Relaxed crystal structures

LaRh2Ga (P63/mmc), relaxed in r2SCAN:
{"group": "P6_3/mmc", "cell": {"a": 4.29, "c": 9.771}, "sites": [["Ga", "2a", 0, 0, 0], ["La", "2c", "1/3", "2/3", 0.25], ["Rh", "4f", "1/3", "2/3", 0.5677]]}

RhTl (P63/mmc), relaxed in r2SCAN:
{"group": "P6_3/mmc", "cell": {"a": 4.271, "c": 5.303}, "sites": [["Rh", "2a", 0, 0, 0], ["Tl", "2c", "1/3", "2/3", 0.25]]}

RhTl (P63/mmc), no spin, relaxed in r2SCAN:
{"group": "P6_3/mmc", "cell": {"a": 4.044, "c": 5.78}, "sites": [["Rh", "2a", 0, 0, 0], ["Tl", "2c", "1/3", "2/3", 0.25]]}

RhGe (P63/mmc), relaxed in r2SCAN:
{"group": "P6_3/mmc", "cell": {"a": 3.625, "c": 5.55}, "sites": [["Rh", "2a", 0, 0, 0], ["Ge", "2c", "1/3", "2/3", 0.25]]}

RhGa (P63/mmc), relaxed in r2SCAN:
{"group": "P6_3/mmc", "cell": {"a": 3.371, "c": 6.219}, "sites": [["Rh", "2a", 0, 0, 0], ["Ga", "2c", "1/3", "2/3", 0.25]]}

Rh2GaBi (P63/mmc), relaxed in r2SCAN:
{"group": "P6_3/mmc", "cell": {"a": 4.062, "c": 9.77}, "sites": [["Ga", "2a", 0, 0, 0], ["Bi", "2c", "1/3", "2/3", 0.25], ["Rh", "4f", "1/3", "2/3", 0.595]]}

Rh2GaPb (P63/mmc), relaxed in r2SCAN:
{"group": "P6_3/mmc", "cell": {"a": 3.995, "c": 10.061}, "sites": [["Ga", "2a", 0, 0, 0], ["Pb", "2c", "1/3", "2/3", 0.25], ["Rh", "4f", "1/3", "2/3", 0.5957]]}

Rh2TlGa (P63/mmc), relaxed in r2SCAN:
{"group": "P6_3/mmc", "cell": {"a": 4.257, "c": 8.612}, "sites": [["Ga", "2a", 0, 0, 0], ["Tl", "2c", "1/3", "2/3", 0.25], ["Rh", "4f", "1/3", "2/3", 0.5787]]}

Rh2AlPb (P63/mmc), relaxed in r2SCAN:
{"group": "P6_3/mmc", "cell": {"a": 3.992, "c": 9.993}, "sites": [["Al", "2a", 0, 0, 0], ["Pb", "2c", "1/3", "2/3", 0.25], ["Rh", "4f", "1/3", "2/3", 0.5937]]}
